Relaxed structures from a DFT study of the reaction Ga (adatom) + Sb (top layer) → Ga (top layer) + Sb (adatom) (incorporation of an adatom) on clean Si(001)-2×1, with its top layer of Sb

They can include metastable forms, forms that only their symmetry keeps from distorting, and reference structures, such as a clean host or a free molecule. Many lattices were held, and may come from another functional. Learned potentials proposed many of the starting structures, and made any amorphous part.

A slab (1 Ga, 32 H, 16 Sb and 96 Si atoms, net moment 1 μB), relaxed in r2SCAN+rVV10 with the first 64 atoms held:
145
Lattice="15.3748 0 0 0 15.3748 0 0 0 25" pbc="T T F"
H 1.922 0.789 6
H 5.766 0.789 6
H 9.609 0.789 6
H 13.453 0.789 6
H 1.922 3.055 6
H 5.766 3.055 6
H 9.609 3.055 6
H 13.453 3.055 6
H 1.922 4.633 6
H 5.766 4.633 6
H 9.609 4.633 6
H 13.453 4.633 6
H 1.922 6.899 6
H 5.766 6.899 6
H 9.609 6.899 6
H 13.453 6.899 6
H 1.922 8.476 6
H 5.766 8.476 6
H 9.609 8.476 6
H 13.453 8.476 6
H 1.922 10.742 6
H 5.766 10.742 6
H 9.609 10.742 6
H 13.453 10.742 6
H 1.922 12.32 6
H 5.766 12.32 6
H 9.609 12.32 6
H 13.453 12.32 6
H 1.922 14.586 6
H 5.766 14.586 6
H 9.609 14.586 6
H 13.453 14.586 6
Si 1.922 1.922 6.968
Si 5.766 1.922 6.968
Si 9.609 1.922 6.968
Si 13.453 1.922 6.968
Si 1.922 5.766 6.968
Si 5.766 5.766 6.968
Si 9.609 5.766 6.968
Si 13.453 5.766 6.968
Si 1.922 9.609 6.968
Si 5.766 9.609 6.968
Si 9.609 9.609 6.968
Si 13.453 9.609 6.968
Si 1.922 13.453 6.968
Si 5.766 13.453 6.968
Si 9.609 13.453 6.968
Si 13.453 13.453 6.968
Si 0 1.922 8.327
Si 3.844 1.922 8.327
Si 7.687 1.922 8.327
Si 11.531 1.922 8.327
Si 0 5.766 8.327
Si 3.844 5.766 8.327
Si 7.687 5.766 8.327
Si 11.531 5.766 8.327
Si 0 9.609 8.327
Si 3.844 9.609 8.327
Si 7.687 9.609 8.327
Si 11.531 9.609 8.327
Si 0 13.453 8.327
Si 3.844 13.453 8.327
Si 7.687 13.453 8.327
Si 11.531 13.453 8.327
Si 7.66 0.001 9.683
Si 11.561 0 9.681
Si 15.351 -0.001 9.679
Si 3.845 3.835 9.668
Si 7.657 3.845 9.683
Si 15.335 3.842 9.678
Si 11.524 3.857 9.707
Si 3.872 7.686 9.682
Si 7.663 7.686 9.685
Si 11.553 7.683 9.691
Si 15.349 7.688 9.679
Si 3.883 11.529 9.683
Si 7.671 11.532 9.683
Si 11.579 11.537 9.67
Si 15.365 11.533 9.679
Si 3.874 15.373 9.683
Si 9.637 11.559 10.948
Si 9.611 0.022 10.967
Si 1.906 3.84 10.968
Si 9.567 3.908 11.033
Si 1.923 7.684 10.967
Si 9.603 7.714 10.991
Si 1.937 11.52 10.972
Si 1.924 15.369 10.967
Si 13.459 -0.001 11.104
Si 5.739 3.801 11.066
Si 13.44 3.844 11.103
Si 5.769 7.671 11.107
Si 13.457 7.692 11.105
Si 5.779 11.511 11.112
Si 13.472 11.541 11.094
Si 5.768 15.357 11.114
Si 1.918 1.917 12.285
Si 9.606 1.944 12.296
Si 1.898 5.763 12.286
Si 1.945 9.598 12.298
Si 9.647 9.658 12.273
Si 1.931 13.446 12.286
Si 9.62 13.469 12.282
Si 5.718 5.702 12.44
Si 9.567 5.85 12.405
Si 5.756 1.907 12.504
Si 13.457 1.919 12.497
Si 13.45 5.764 12.493
Si 5.796 9.589 12.512
Si 13.485 9.628 12.483
Si 5.775 13.432 12.511
Si 13.465 13.455 12.501
Si 0.105 1.92 13.736
Si 3.729 1.915 13.739
Si 7.786 1.864 13.737
Si 11.435 1.926 13.73
Si 3.726 5.742 13.714
Si 0.088 5.772 13.742
Si 0.121 9.602 13.735
Si 3.77 9.602 13.744
Si 7.839 9.602 13.717
Si 11.479 9.623 13.721
Si 0.117 13.447 13.736
Si 3.744 13.442 13.739
Si 7.81 13.415 13.737
Si 11.436 13.462 13.73
Si 7.633 5.668 13.816
Si 11.454 5.795 13.764
Ga 8.643 7.845 15.108
Sb 11.093 0.004 15.424
Sb 0.433 3.844 15.425
Sb 3.394 3.842 15.427
Sb 11.17 3.845 15.428
Sb 0.406 7.689 15.43
Sb 3.455 7.661 15.416
Sb 0.451 11.523 15.425
Sb 3.409 11.522 15.432
Sb 8.165 11.502 15.438
Sb 11.123 11.538 15.42
Sb 8.134 15.33 15.432
Sb 0.443 15.37 15.425
Sb 3.401 15.367 15.427
Sb 8.216 3.755 15.47
Sb 11.296 7.729 15.463
Sb 6.615 6.62 16.083

A slab (1 Ga, 32 H, 16 Sb and 96 Si atoms, net moment 1 μB), relaxed in r2SCAN+rVV10 with the first 64 atoms held:
145
Lattice="15.3748 0 0 0 15.3748 0 0 0 25" pbc="T T F"
H 1.922 0.789 6
H 5.766 0.789 6
H 9.609 0.789 6
H 13.453 0.789 6
H 1.922 3.055 6
H 5.766 3.055 6
H 9.609 3.055 6
H 13.453 3.055 6
H 1.922 4.633 6
H 5.766 4.633 6
H 9.609 4.633 6
H 13.453 4.633 6
H 1.922 6.899 6
H 5.766 6.899 6
H 9.609 6.899 6
H 13.453 6.899 6
H 1.922 8.476 6
H 5.766 8.476 6
H 9.609 8.476 6
H 13.453 8.476 6
H 1.922 10.742 6
H 5.766 10.742 6
H 9.609 10.742 6
H 13.453 10.742 6
H 1.922 12.32 6
H 5.766 12.32 6
H 9.609 12.32 6
H 13.453 12.32 6
H 1.922 14.586 6
H 5.766 14.586 6
H 9.609 14.586 6
H 13.453 14.586 6
Si 1.922 1.922 6.968
Si 5.766 1.922 6.968
Si 9.609 1.922 6.968
Si 13.453 1.922 6.968
Si 1.922 5.766 6.968
Si 5.766 5.766 6.968
Si 9.609 5.766 6.968
Si 13.453 5.766 6.968
Si 1.922 9.609 6.968
Si 5.766 9.609 6.968
Si 9.609 9.609 6.968
Si 13.453 9.609 6.968
Si 1.922 13.453 6.968
Si 5.766 13.453 6.968
Si 9.609 13.453 6.968
Si 13.453 13.453 6.968
Si 0 1.922 8.327
Si 3.844 1.922 8.327
Si 7.687 1.922 8.327
Si 11.531 1.922 8.327
Si 0 5.766 8.327
Si 3.844 5.766 8.327
Si 7.687 5.766 8.327
Si 11.531 5.766 8.327
Si 0 9.609 8.327
Si 3.844 9.609 8.327
Si 7.687 9.609 8.327
Si 11.531 9.609 8.327
Si 0 13.453 8.327
Si 3.844 13.453 8.327
Si 7.687 13.453 8.327
Si 11.531 13.453 8.327
Si 3.866 0.005 9.674
Si 15.356 0.005 9.671
Si 3.871 3.841 9.679
Si 7.659 3.843 9.684
Si 11.56 3.843 9.682
Si 15.346 3.843 9.682
Si 3.869 7.683 9.677
Si 7.675 7.691 9.695
Si 11.538 7.691 9.699
Si 15.353 7.683 9.672
Si 3.866 11.533 9.675
Si 7.654 11.532 9.682
Si 11.563 11.532 9.68
Si 15.349 11.532 9.677
Si 7.674 15.37 9.693
Si 11.544 15.37 9.693
Si 1.923 0 10.966
Si 1.921 3.843 10.963
Si 9.612 3.838 10.97
Si 1.922 7.689 10.964
Si 9.602 7.718 11.038
Si 1.92 11.532 10.964
Si 9.611 11.535 10.96
Si 9.608 15.338 11.024
Si 5.76 0.019 11.088
Si 13.463 0.019 11.08
Si 5.761 3.839 11.108
Si 13.454 3.843 11.112
Si 5.765 7.673 11.094
Si 13.46 7.671 11.085
Si 5.753 11.534 11.1
Si 13.46 11.531 11.103
Si 1.924 1.922 12.283
Si 9.61 1.917 12.303
Si 9.603 5.749 12.313
Si 1.919 5.765 12.281
Si 1.919 9.611 12.284
Si 1.922 13.452 12.286
Si 9.602 9.684 12.366
Si 9.609 13.391 12.364
Si 5.767 1.923 12.512
Si 13.458 1.92 12.504
Si 5.759 5.755 12.501
Si 13.456 5.765 12.506
Si 5.745 9.594 12.467
Si 13.473 9.583 12.466
Si 5.744 13.482 12.468
Si 13.477 13.485 12.46
Si 0.111 1.92 13.735
Si 3.734 1.92 13.737
Si 11.433 1.914 13.745
Si 0.109 5.767 13.734
Si 3.731 5.765 13.731
Si 0.103 9.609 13.728
Si 3.737 9.612 13.724
Si 11.498 9.603 13.749
Si 7.725 13.45 13.75
Si 0.104 13.454 13.728
Si 3.739 13.453 13.73
Si 11.499 13.452 13.738
Si 7.796 1.916 13.757
Si 7.759 5.702 13.766
Si 11.44 5.776 13.755
Si 7.702 9.677 13.769
Ga 8.56 7.701 14.727
Sb 0.439 3.844 15.423
Sb 3.396 3.845 15.423
Sb 11.113 3.84 15.438
Sb 0.448 7.692 15.422
Sb 3.401 7.692 15.415
Sb 0.424 11.532 15.418
Sb 3.412 11.53 15.417
Sb 11.971 11.532 15.388
Sb 0.443 15.371 15.422
Sb 3.4 15.371 15.424
Sb 8.145 15.357 15.441
Sb 11.091 15.358 15.438
Sb 8.154 3.817 15.474
Sb 11.141 7.702 15.466
Sb 7.278 11.565 15.451
Sb 9.65 11.759 17.004

A slab (1 Ga, 32 H, 16 Sb and 96 Si atoms, net moment 1 μB), relaxed in r2SCAN+rVV10 with the first 64 atoms held:
145
Lattice="15.3748 0 0 0 15.3748 0 0 0 25" pbc="T T F"
H 1.922 0.789 6
H 5.766 0.789 6
H 9.609 0.789 6
H 13.453 0.789 6
H 1.922 3.055 6
H 5.766 3.055 6
H 9.609 3.055 6
H 13.453 3.055 6
H 1.922 4.633 6
H 5.766 4.633 6
H 9.609 4.633 6
H 13.453 4.633 6
H 1.922 6.899 6
H 5.766 6.899 6
H 9.609 6.899 6
H 13.453 6.899 6
H 1.922 8.476 6
H 5.766 8.476 6
H 9.609 8.476 6
H 13.453 8.476 6
H 1.922 10.742 6
H 5.766 10.742 6
H 9.609 10.742 6
H 13.453 10.742 6
H 1.922 12.32 6
H 5.766 12.32 6
H 9.609 12.32 6
H 13.453 12.32 6
H 1.922 14.586 6
H 5.766 14.586 6
H 9.609 14.586 6
H 13.453 14.586 6
Si 1.922 1.922 6.968
Si 5.766 1.922 6.968
Si 9.609 1.922 6.968
Si 13.453 1.922 6.968
Si 1.922 5.766 6.968
Si 5.766 5.766 6.968
Si 9.609 5.766 6.968
Si 13.453 5.766 6.968
Si 1.922 9.609 6.968
Si 5.766 9.609 6.968
Si 9.609 9.609 6.968
Si 13.453 9.609 6.968
Si 1.922 13.453 6.968
Si 5.766 13.453 6.968
Si 9.609 13.453 6.968
Si 13.453 13.453 6.968
Si 0 1.922 8.327
Si 3.844 1.922 8.327
Si 7.687 1.922 8.327
Si 11.531 1.922 8.327
Si 0 5.766 8.327
Si 3.844 5.766 8.327
Si 7.687 5.766 8.327
Si 11.531 5.766 8.327
Si 0 9.609 8.327
Si 3.844 9.609 8.327
Si 7.687 9.609 8.327
Si 11.531 9.609 8.327
Si 0 13.453 8.327
Si 3.844 13.453 8.327
Si 7.687 13.453 8.327
Si 11.531 13.453 8.327
Si 3.873 0 9.687
Si 7.658 0 9.685
Si 11.56 0 9.685
Si 15.349 0 9.684
Si 3.853 3.844 9.685
Si 7.666 3.837 9.67
Si 11.557 3.838 9.67
Si 15.361 3.848 9.693
Si 3.876 7.687 9.684
Si 7.664 7.687 9.681
Si 11.55 7.687 9.687
Si 15.344 7.687 9.683
Si 3.853 11.531 9.685
Si 7.666 11.537 9.67
Si 11.558 11.536 9.67
Si 15.361 11.526 9.693
Si 1.923 0 10.974
Si 9.608 0 10.97
Si 9.614 3.836 10.956
Si 1.923 3.878 11.019
Si 1.922 7.687 10.966
Si 9.602 7.688 10.984
Si 1.923 11.496 11.019
Si 9.614 11.539 10.956
Si 5.767 0 11.12
Si 13.457 0 11.113
Si 5.766 3.816 11.07
Si 13.447 3.83 11.089
Si 5.775 7.687 11.107
Si 13.448 7.688 11.108
Si 13.447 11.545 11.089
Si 5.766 11.559 11.07
Si 1.923 1.927 12.299
Si 9.609 1.924 12.288
Si 9.602 5.742 12.291
Si 9.602 9.633 12.292
Si 1.923 13.448 12.299
Si 9.609 13.451 12.288
Si 5.776 5.716 12.446
Si 1.925 5.824 12.358
Si 1.926 9.551 12.358
Si 5.776 9.658 12.446
Si 5.768 1.926 12.511
Si 13.455 1.923 12.507
Si 13.436 5.739 12.476
Si 13.436 9.636 12.476
Si 5.768 13.448 12.511
Si 13.455 13.452 12.507
Si 0.108 1.929 13.748
Si 3.739 1.93 13.748
Si 7.799 1.929 13.745
Si 11.426 1.923 13.735
Si 7.751 5.686 13.728
Si 0.05 5.77 13.746
Si 3.808 5.763 13.738
Si 11.431 5.769 13.737
Si 0.05 9.606 13.746
Si 3.808 9.61 13.739
Si 11.431 9.606 13.737
Si 7.751 9.69 13.729
Si 0.107 13.446 13.748
Si 3.739 13.443 13.748
Si 7.799 13.447 13.745
Si 11.426 13.451 13.735
Ga 8.531 7.688 14.669
Sb 0.445 0 15.435
Sb 3.404 0 15.434
Sb 8.133 0 15.424
Sb 11.091 0 15.424
Sb 11.106 3.846 15.428
Sb 0.449 3.859 15.44
Sb 3.395 3.862 15.44
Sb 4.337 7.686 15.368
Sb 11.108 7.687 15.444
Sb 15.012 7.688 15.414
Sb 0.448 11.517 15.44
Sb 3.395 11.512 15.44
Sb 11.107 11.53 15.429
Sb 8.147 3.829 15.46
Sb 8.148 11.547 15.461
Sb 2.007 7.687 16.986

A slab (1 Ga, 32 H, 16 Sb and 96 Si atoms, net moment 1 μB), relaxed in r2SCAN+rVV10 with the first 64 atoms held:
145
Lattice="15.3748 0 0 0 15.3748 0 0 0 25" pbc="T T F"
H 1.922 0.789 6
H 5.766 0.789 6
H 9.609 0.789 6
H 13.453 0.789 6
H 1.922 3.055 6
H 5.766 3.055 6
H 9.609 3.055 6
H 13.453 3.055 6
H 1.922 4.633 6
H 5.766 4.633 6
H 9.609 4.633 6
H 13.453 4.633 6
H 1.922 6.899 6
H 5.766 6.899 6
H 9.609 6.899 6
H 13.453 6.899 6
H 1.922 8.476 6
H 5.766 8.476 6
H 9.609 8.476 6
H 13.453 8.476 6
H 1.922 10.742 6
H 5.766 10.742 6
H 9.609 10.742 6
H 13.453 10.742 6
H 1.922 12.32 6
H 5.766 12.32 6
H 9.609 12.32 6
H 13.453 12.32 6
H 1.922 14.586 6
H 5.766 14.586 6
H 9.609 14.586 6
H 13.453 14.586 6
Si 1.922 1.922 6.968
Si 5.766 1.922 6.968
Si 9.609 1.922 6.968
Si 13.453 1.922 6.968
Si 1.922 5.766 6.968
Si 5.766 5.766 6.968
Si 9.609 5.766 6.968
Si 13.453 5.766 6.968
Si 1.922 9.609 6.968
Si 5.766 9.609 6.968
Si 9.609 9.609 6.968
Si 13.453 9.609 6.968
Si 1.922 13.453 6.968
Si 5.766 13.453 6.968
Si 9.609 13.453 6.968
Si 13.453 13.453 6.968
Si 0 1.922 8.327
Si 3.844 1.922 8.327
Si 7.687 1.922 8.327
Si 11.531 1.922 8.327
Si 0 5.766 8.327
Si 3.844 5.766 8.327
Si 7.687 5.766 8.327
Si 11.531 5.766 8.327
Si 0 9.609 8.327
Si 3.844 9.609 8.327
Si 7.687 9.609 8.327
Si 11.531 9.609 8.327
Si 0 13.453 8.327
Si 3.844 13.453 8.327
Si 7.687 13.453 8.327
Si 11.531 13.453 8.327
Si 3.875 0 9.683
Si 7.661 0 9.682
Si 11.554 0 9.683
Si 15.354 0 9.681
Si 3.85 3.846 9.668
Si 7.675 3.848 9.672
Si 11.546 3.839 9.688
Si 15.363 3.839 9.689
Si 3.877 7.687 9.688
Si 7.662 7.687 9.688
Si 11.551 7.687 9.692
Si 15.346 7.687 9.682
Si 3.849 11.529 9.669
Si 7.676 11.527 9.672
Si 11.545 11.536 9.688
Si 15.362 11.536 9.689
Si 1.927 0 10.974
Si 9.606 0 10.978
Si 1.931 3.814 11.006
Si 9.601 3.81 11.003
Si 5.758 3.885 11.037
Si 1.923 7.687 10.967
Si 9.601 7.688 10.994
Si 5.758 11.49 11.038
Si 1.93 11.561 11.006
Si 9.601 11.565 11.004
Si 5.77 0 11.107
Si 13.455 0 11.094
Si 13.456 3.855 11.089
Si 5.773 7.687 11.123
Si 13.453 7.687 11.112
Si 13.455 11.518 11.089
Si 9.6 5.741 12.309
Si 1.923 5.761 12.288
Si 1.922 9.614 12.288
Si 9.6 9.634 12.309
Si 1.945 1.878 12.351
Si 9.587 1.879 12.355
Si 5.768 1.999 12.412
Si 5.768 13.376 12.412
Si 1.945 13.497 12.352
Si 9.588 13.496 12.356
Si 13.456 1.938 12.466
Si 5.761 5.751 12.496
Si 13.458 5.76 12.506
Si 5.762 9.624 12.496
Si 13.457 9.613 12.505
Si 13.457 13.435 12.464
Si 0.07 1.931 13.736
Si 3.837 1.917 13.738
Si 7.696 1.919 13.748
Si 11.468 1.932 13.735
Si 0.11 5.763 13.739
Si 3.736 5.754 13.735
Si 11.44 5.766 13.747
Si 0.109 9.612 13.739
Si 3.736 9.621 13.735
Si 11.44 9.608 13.747
Si 0.069 13.443 13.736
Si 11.47 13.443 13.735
Si 3.837 13.457 13.738
Si 7.697 13.456 13.748
Si 7.758 5.685 13.765
Si 7.758 9.691 13.767
Ga 8.568 7.688 14.7
Sb 0.439 -0.001 15.392
Sb 4.269 0 15.422
Sb 7.252 0.001 15.422
Sb 11.093 0 15.389
Sb 0.441 3.839 15.432
Sb 3.397 3.828 15.427
Sb 11.115 3.837 15.438
Sb 0.456 7.687 15.427
Sb 3.41 7.687 15.417
Sb 0.44 11.535 15.432
Sb 3.397 11.546 15.427
Sb 11.115 11.537 15.437
Sb 8.158 3.798 15.471
Sb 11.148 7.687 15.453
Sb 8.158 11.578 15.472
Sb 13.452 0.036 16.965

A slab (1 Ga, 32 H, 16 Sb and 96 Si atoms, net moment 1 μB), relaxed in r2SCAN+rVV10 with the first 64 atoms held:
145
Lattice="15.3748 0 0 0 15.3748 0 0 0 25" pbc="T T F"
H 1.922 0.789 6
H 5.766 0.789 6
H 9.609 0.789 6
H 13.453 0.789 6
H 1.922 3.055 6
H 5.766 3.055 6
H 9.609 3.055 6
H 13.453 3.055 6
H 1.922 4.633 6
H 5.766 4.633 6
H 9.609 4.633 6
H 13.453 4.633 6
H 1.922 6.899 6
H 5.766 6.899 6
H 9.609 6.899 6
H 13.453 6.899 6
H 1.922 8.476 6
H 5.766 8.476 6
H 9.609 8.476 6
H 13.453 8.476 6
H 1.922 10.742 6
H 5.766 10.742 6
H 9.609 10.742 6
H 13.453 10.742 6
H 1.922 12.32 6
H 5.766 12.32 6
H 9.609 12.32 6
H 13.453 12.32 6
H 1.922 14.586 6
H 5.766 14.586 6
H 9.609 14.586 6
H 13.453 14.586 6
Si 1.922 1.922 6.968
Si 5.766 1.922 6.968
Si 9.609 1.922 6.968
Si 13.453 1.922 6.968
Si 1.922 5.766 6.968
Si 5.766 5.766 6.968
Si 9.609 5.766 6.968
Si 13.453 5.766 6.968
Si 1.922 9.609 6.968
Si 5.766 9.609 6.968
Si 9.609 9.609 6.968
Si 13.453 9.609 6.968
Si 1.922 13.453 6.968
Si 5.766 13.453 6.968
Si 9.609 13.453 6.968
Si 13.453 13.453 6.968
Si 0 1.922 8.327
Si 3.844 1.922 8.327
Si 7.687 1.922 8.327
Si 11.531 1.922 8.327
Si 0 5.766 8.327
Si 3.844 5.766 8.327
Si 7.687 5.766 8.327
Si 11.531 5.766 8.327
Si 0 9.609 8.327
Si 3.844 9.609 8.327
Si 7.687 9.609 8.327
Si 11.531 9.609 8.327
Si 0 13.453 8.327
Si 3.844 13.453 8.327
Si 7.687 13.453 8.327
Si 11.531 13.453 8.327
Si 3.856 0.005 9.674
Si 7.678 0.004 9.674
Si 3.871 3.841 9.681
Si 7.657 3.843 9.683
Si 11.563 3.843 9.681
Si 15.349 3.843 9.682
Si 3.858 7.684 9.676
Si 7.68 7.683 9.676
Si 11.539 7.691 9.698
Si 15.363 7.691 9.691
Si 3.869 11.533 9.676
Si 7.658 11.532 9.68
Si 11.559 11.532 9.68
Si 15.353 11.532 9.681
Si 11.542 15.37 9.693
Si 15.363 15.371 9.691
Si 5.768 0.047 11.049
Si 1.923 3.843 10.967
Si 9.612 3.837 10.962
Si 1.933 7.718 11.007
Si 9.594 7.715 11.024
Si 1.926 11.532 10.972
Si 9.609 11.539 10.965
Si 1.933 15.346 11.007
Si 9.598 15.344 11.012
Si 13.453 0.012 11.092
Si 5.761 3.839 11.11
Si 13.458 3.841 11.111
Si 5.772 7.643 11.051
Si 13.454 7.673 11.093
Si 5.759 11.536 11.095
Si 13.457 11.532 11.097
Si 1.927 1.919 12.29
Si 9.608 1.919 12.293
Si 9.603 5.748 12.299
Si 1.925 5.768 12.287
Si 1.948 9.656 12.35
Si 1.945 13.41 12.35
Si 5.766 9.548 12.403
Si 9.586 9.674 12.357
Si 9.586 13.405 12.357
Si 5.764 13.527 12.41
Si 5.769 1.922 12.507
Si 13.456 1.92 12.508
Si 5.764 5.756 12.495
Si 13.46 5.761 12.507
Si 13.459 9.593 12.467
Si 13.453 13.471 12.468
Si 0.112 1.92 13.74
Si 3.738 1.915 13.741
Si 7.798 1.916 13.749
Si 11.426 1.919 13.739
Si 0.114 5.768 13.739
Si 3.738 5.771 13.733
Si 11.439 5.768 13.744
Si 0.073 9.599 13.736
Si 3.839 9.619 13.733
Si 11.479 9.599 13.741
Si 7.69 13.445 13.746
Si 0.069 13.466 13.736
Si 3.834 13.451 13.737
Si 11.464 13.458 13.737
Si 7.766 5.71 13.755
Si 7.668 9.689 13.756
Ga 8.558 7.72 14.709
Sb 0.453 3.844 15.429
Sb 3.408 3.846 15.428
Sb 11.103 3.842 15.436
Sb 0.462 7.692 15.433
Sb 3.414 7.704 15.42
Sb 0.443 11.533 15.387
Sb 4.257 11.536 15.423
Sb 11.098 11.53 15.396
Sb 0.448 15.372 15.436
Sb 3.404 15.36 15.43
Sb 8.139 15.357 15.43
Sb 11.092 15.369 15.431
Sb 8.148 3.822 15.463
Sb 11.146 7.69 15.451
Sb 7.242 11.564 15.47
Sb 13.462 11.547 16.966

A slab (1 Ga, 32 H, 16 Sb and 96 Si atoms, net moment 1 μB), relaxed in r2SCAN+rVV10 with the first 64 atoms held:
145
Lattice="15.3748 0 0 0 15.3748 0 0 0 25" pbc="T T F"
H 1.922 0.789 6
H 5.766 0.789 6
H 9.609 0.789 6
H 13.453 0.789 6
H 1.922 3.055 6
H 5.766 3.055 6
H 9.609 3.055 6
H 13.453 3.055 6
H 1.922 4.633 6
H 5.766 4.633 6
H 9.609 4.633 6
H 13.453 4.633 6
H 1.922 6.899 6
H 5.766 6.899 6
H 9.609 6.899 6
H 13.453 6.899 6
H 1.922 8.476 6
H 5.766 8.476 6
H 9.609 8.476 6
H 13.453 8.476 6
H 1.922 10.742 6
H 5.766 10.742 6
H 9.609 10.742 6
H 13.453 10.742 6
H 1.922 12.32 6
H 5.766 12.32 6
H 9.609 12.32 6
H 13.453 12.32 6
H 1.922 14.586 6
H 5.766 14.586 6
H 9.609 14.586 6
H 13.453 14.586 6
Si 1.922 1.922 6.968
Si 5.766 1.922 6.968
Si 9.609 1.922 6.968
Si 13.453 1.922 6.968
Si 1.922 5.766 6.968
Si 5.766 5.766 6.968
Si 9.609 5.766 6.968
Si 13.453 5.766 6.968
Si 1.922 9.609 6.968
Si 5.766 9.609 6.968
Si 9.609 9.609 6.968
Si 13.453 9.609 6.968
Si 1.922 13.453 6.968
Si 5.766 13.453 6.968
Si 9.609 13.453 6.968
Si 13.453 13.453 6.968
Si 0 1.922 8.327
Si 3.844 1.922 8.327
Si 7.687 1.922 8.327
Si 11.531 1.922 8.327
Si 0 5.766 8.327
Si 3.844 5.766 8.327
Si 7.687 5.766 8.327
Si 11.531 5.766 8.327
Si 0 9.609 8.327
Si 3.844 9.609 8.327
Si 7.687 9.609 8.327
Si 11.531 9.609 8.327
Si 0 13.453 8.327
Si 3.844 13.453 8.327
Si 7.687 13.453 8.327
Si 11.531 13.453 8.327
Si 3.874 0 9.684
Si 7.662 0 9.682
Si 11.558 0 9.683
Si 15.345 0 9.684
Si 3.862 3.84 9.672
Si 7.676 3.838 9.67
Si 11.563 3.846 9.688
Si 15.333 3.847 9.691
Si 3.877 7.687 9.677
Si 7.673 7.687 9.679
Si 11.554 7.687 9.691
Si 15.339 7.687 9.687
Si 3.861 11.535 9.672
Si 7.676 11.536 9.67
Si 11.563 11.529 9.688
Si 15.333 11.528 9.691
Si 1.923 0 10.967
Si 9.61 0 10.971
Si 1.913 3.839 10.966
Si 9.617 3.849 10.971
Si 1.925 7.687 10.958
Si 9.609 7.687 10.985
Si 1.913 11.535 10.966
Si 9.617 11.527 10.971
Si 5.769 0 11.111
Si 13.451 0 11.114
Si 5.768 3.809 11.06
Si 13.448 3.864 11.145
Si 5.774 7.687 11.092
Si 13.45 7.687 11.129
Si 13.447 11.51 11.145
Si 5.768 11.565 11.06
Si 1.921 1.921 12.292
Si 9.611 1.924 12.287
Si 1.912 5.769 12.283
Si 9.602 5.758 12.3
Si 1.912 9.605 12.283
Si 9.601 9.617 12.3
Si 1.921 13.454 12.292
Si 9.611 13.451 12.287
Si 5.819 5.717 12.424
Si 5.819 9.657 12.425
Si 5.78 1.921 12.502
Si 13.445 1.923 12.517
Si 5.78 13.453 12.502
Si 13.445 13.451 12.516
Si 13.427 5.795 12.566
Si 13.426 9.58 12.566
Si 3.801 5.644 13.627
Si 3.801 9.73 13.627
Si 0.105 1.92 13.74
Si 3.747 1.917 13.73
Si 7.802 1.931 13.744
Si 11.416 1.927 13.748
Si 7.768 5.752 13.723
Si 7.768 9.624 13.724
Si 7.802 13.445 13.744
Si 11.417 13.447 13.748
Si 0.105 13.455 13.74
Si 3.747 13.457 13.731
Si 0.124 5.784 13.781
Si 11.379 5.82 13.805
Si 0.124 9.591 13.781
Si 11.378 9.555 13.804
Sb 3.635 7.687 15.143
Ga 7.963 7.687 15.061
Sb 0.451 0 15.432
Sb 3.41 0 15.427
Sb 8.121 0 15.422
Sb 11.078 0 15.432
Sb 0.46 3.835 15.44
Sb 3.422 3.84 15.428
Sb 11.075 3.846 15.441
Sb 8.118 3.854 15.431
Sb 0.459 11.54 15.44
Sb 3.421 11.534 15.429
Sb 8.118 11.522 15.431
Sb 11.076 11.528 15.441
Sb 0.583 7.688 15.501
Sb 10.843 7.687 15.522
Sb 5.95 7.685 16.932
